Relaxed surfaces of Ir5Al8 (Pm-3m)

Miller indices refer to the conventional cell with roughly a = 5.9 Å. A slab's termination, or an adsorbate's site, needn't be the most stable one. Unless it was free, the lattice is the bulk crystal's, which may come from another functional.

A (110) slab with H2O added as an adsorbate (Al48H2Ir30O), relaxed in r2SCAN with the first 40 atoms held:
81
Lattice="5.8842 8.3215 0 -5.8842 8.3215 0 0 0 24.7651" pbc="T T F"
Al -4.363 6.257 5.924
Al -1.521 6.257 5.924
Al 1.521 6.257 5.924
Al 4.363 6.257 5.924
Ir -2.942 8.321 5.936
Ir 2.942 8.321 5.936
Al -4.363 10.386 5.924
Al -1.521 10.386 5.924
Al 1.521 10.386 5.924
Al 4.363 10.386 5.924
Ir 0 0 6.042
Ir -2.942 4.161 5.974
Ir 2.942 4.161 5.974
Ir 0 8.321 6.042
Al -1.52 4.161 7.923
Al 1.52 4.161 7.923
Al -1.52 12.482 7.923
Al 1.52 12.482 7.923
Ir 0 2.117 8.015
Ir 0 6.204 8.015
Al -4.347 8.321 8.004
Al -1.537 8.321 8.004
Al 1.537 8.321 8.004
Al 4.347 8.321 8.004
Ir 0 10.439 8.015
Ir 0 14.526 8.015
Ir -2.942 4.161 10.071
Ir 0 4.161 10.071
Ir 2.942 4.161 10.071
Al -4.383 6.284 10.071
Al -1.502 6.284 10.071
Al 1.502 6.284 10.071
Al 4.383 6.284 10.071
Ir -2.942 8.321 10.071
Ir 2.942 8.321 10.071
Al -4.383 10.359 10.071
Al -1.502 10.359 10.071
Al 1.502 10.359 10.071
Al 4.383 10.359 10.071
Ir 0 12.482 10.071
Ir -0.001 2.088 12.128
Ir 0 6.235 12.133
Al -4.357 8.323 12.113
Al -1.526 8.321 12.114
Al 1.526 8.32 12.116
Al 4.36 8.32 12.109
Ir 0 10.412 12.13
Ir 0.001 14.55 12.124
Al -1.508 4.164 12.21
Al 1.505 4.16 12.213
Al -1.508 12.481 12.216
Al 1.511 12.479 12.216
Ir -0.002 8.329 14.123
Ir 0.001 16.634 14.111
Al -1.496 2.114 14.21
Al -1.47 6.197 14.247
Al -1.489 10.444 14.238
Al -1.473 14.519 14.239
Al 1.485 14.511 14.223
Al 1.451 2.135 14.271
Ir -2.932 4.159 14.335
Ir 2.925 4.161 14.342
Al 1.472 6.189 14.25
Ir -2.944 8.321 14.267
Ir 2.938 8.318 14.265
Al 1.462 10.455 14.256
Ir -0.081 2.015 16.214
Ir 0.009 6.274 16.22
Ir -0.027 10.37 16.242
Al -1.252 12.507 16.154
Ir 0.046 14.595 16.219
Al 1.352 4.13 16.346
Al -1.29 4.165 16.26
Al -1.472 8.313 16.325
Al 1.46 8.338 16.316
Al 4.402 8.264 16.317
Al -4.424 8.357 16.315
Al 1.359 12.463 16.27
O 2.082 3.609 18.137
H -2.989 11.392 18.081
H 1.381 2.995 18.438

A (110) slab with H2O added as an adsorbate (Al48H2Ir30O), relaxed in r2SCAN with the first 40 atoms held:
81
Lattice="5.8842 8.3215 0 -5.8842 8.3215 0 0 0 24.7651" pbc="T T F"
Al -4.363 6.257 5.924
Al -1.521 6.257 5.924
Al 1.521 6.257 5.924
Al 4.363 6.257 5.924
Ir -2.942 8.321 5.936
Ir 2.942 8.321 5.936
Al -4.363 10.386 5.924
Al -1.521 10.386 5.924
Al 1.521 10.386 5.924
Al 4.363 10.386 5.924
Ir 0 0 6.042
Ir -2.942 4.161 5.974
Ir 2.942 4.161 5.974
Ir 0 8.321 6.042
Al -1.52 4.161 7.923
Al 1.52 4.161 7.923
Al -1.52 12.482 7.923
Al 1.52 12.482 7.923
Ir 0 2.117 8.015
Ir 0 6.204 8.015
Al -4.347 8.321 8.004
Al -1.537 8.321 8.004
Al 1.537 8.321 8.004
Al 4.347 8.321 8.004
Ir 0 10.439 8.015
Ir 0 14.526 8.015
Ir -2.942 4.161 10.071
Ir 0 4.161 10.071
Ir 2.942 4.161 10.071
Al -4.383 6.284 10.071
Al -1.502 6.284 10.071
Al 1.502 6.284 10.071
Al 4.383 6.284 10.071
Ir -2.942 8.321 10.071
Ir 2.942 8.321 10.071
Al -4.383 10.359 10.071
Al -1.502 10.359 10.071
Al 1.502 10.359 10.071
Al 4.383 10.359 10.071
Ir 0 12.482 10.071
Ir -0.001 2.091 12.127
Ir -0.001 6.231 12.127
Al -4.36 8.321 12.111
Al -1.527 8.323 12.114
Al 1.525 8.322 12.111
Al 4.358 8.32 12.114
Ir 0 10.41 12.131
Ir 0 14.554 12.131
Al -1.511 4.161 12.215
Al 1.506 4.161 12.214
Al -1.504 12.482 12.214
Al 1.51 12.482 12.211
Ir 0 0.007 14.116
Ir 0 8.314 14.116
Al -1.475 2.13 14.238
Al 1.477 2.125 14.245
Al -1.475 6.191 14.239
Al 1.478 6.196 14.244
Al 1.481 10.444 14.229
Al 1.481 14.52 14.228
Ir -2.94 8.321 14.264
Ir 2.945 8.321 14.264
Al -1.466 10.452 14.262
Ir -2.933 12.482 14.337
Ir 2.936 12.482 14.336
Al -1.465 14.511 14.262
Ir -0.02 2.047 16.228
Al 1.273 4.16 16.186
Ir -0.016 6.274 16.228
Ir 0.033 10.354 16.22
Ir 0.035 14.61 16.22
Al -1.35 4.162 16.272
Al -4.409 8.348 16.317
Al -1.464 8.34 16.318
Al 1.476 8.298 16.317
Al 4.42 8.299 16.318
Al -1.326 12.482 16.301
Al 1.306 12.481 16.269
O -2.053 12.486 18.172
H -1.668 11.702 18.6
H -1.66 13.267 18.597

A (110) slab with H2O added as an adsorbate (Al48H2Ir30O), relaxed in r2SCAN with the first 38 atoms held:
81
Lattice="5.8842 8.3215 0 -5.8842 8.3215 0 0 0 24.7651" pbc="T T F"
Al -4.411 8.321 5.944
Al -1.474 8.321 5.944
Al 1.474 8.321 5.944
Al 4.411 8.321 5.944
Ir 0 2.044 6.032
Al -1.315 4.161 6.042
Al 1.315 4.161 6.042
Ir 0 6.277 6.032
Ir 0 10.366 6.032
Al -1.315 12.482 6.042
Al 1.315 12.482 6.042
Ir 0 14.599 6.032
Al -1.478 2.126 8.015
Al 1.478 2.126 8.015
Ir -2.942 4.161 7.96
Ir 2.942 4.161 7.96
Al -1.478 6.195 8.015
Al 1.478 6.195 8.015
Ir -2.942 8.321 8.003
Ir 2.942 8.321 8.003
Al -1.478 10.448 8.015
Al 1.478 10.448 8.015
Al -1.478 14.517 8.015
Al 1.478 14.517 8.015
Ir 0 0 8.13
Ir 0 8.321 8.13
Ir 0 2.08 10.114
Al -1.502 4.161 10.071
Al 1.502 4.161 10.071
Ir 0 6.241 10.114
Ir 0 10.402 10.114
Al -1.502 12.482 10.071
Al 1.502 12.482 10.071
Ir 0 14.563 10.114
Al -4.383 8.321 10.157
Al -1.502 8.321 10.157
Al 1.502 8.321 10.157
Al 4.383 8.321 10.157
Ir -2.945 4.163 12.186
Ir -0.002 4.164 12.176
Al -4.404 6.285 12.228
Al -1.501 6.283 12.199
Al 1.498 6.283 12.19
Al 4.397 6.283 12.206
Ir -2.944 8.32 12.188
Ir 2.947 8.316 12.193
Al -4.385 10.362 12.191
Al -1.497 10.358 12.198
Al 1.504 10.359 12.189
Al 4.383 10.361 12.195
Ir -2.939 12.483 12.182
Ir -0.001 12.482 12.185
Ir -0.006 2.117 14.238
Ir 0.004 6.203 14.248
Ir 0.012 10.431 14.241
Al -1.521 4.162 14.336
Al 1.507 4.154 14.314
Al -4.347 8.328 14.253
Al -1.529 8.318 14.254
Al 1.542 8.316 14.259
Al 4.349 8.306 14.27
Al -1.511 12.481 14.342
Al 1.519 12.478 14.34
Ir -0.018 14.513 14.292
Ir -5.87 8.324 16.221
Ir 0.009 8.318 16.221
Ir 2.92 4.129 16.254
Al 1.545 6.247 16.334
Al -4.31 6.274 16.287
Ir -2.927 8.328 16.318
Ir 2.954 8.31 16.327
Al -4.37 10.382 16.349
Al -1.508 10.388 16.335
Al 4.365 10.382 16.338
Ir 2.943 12.478 16.29
Al -1.504 6.253 16.35
Al 1.529 10.378 16.355
Al 4.399 6.244 16.543
O -1.061 13.948 18.394
H -1.301 13.006 18.467
H -0.171 14.087 18.749
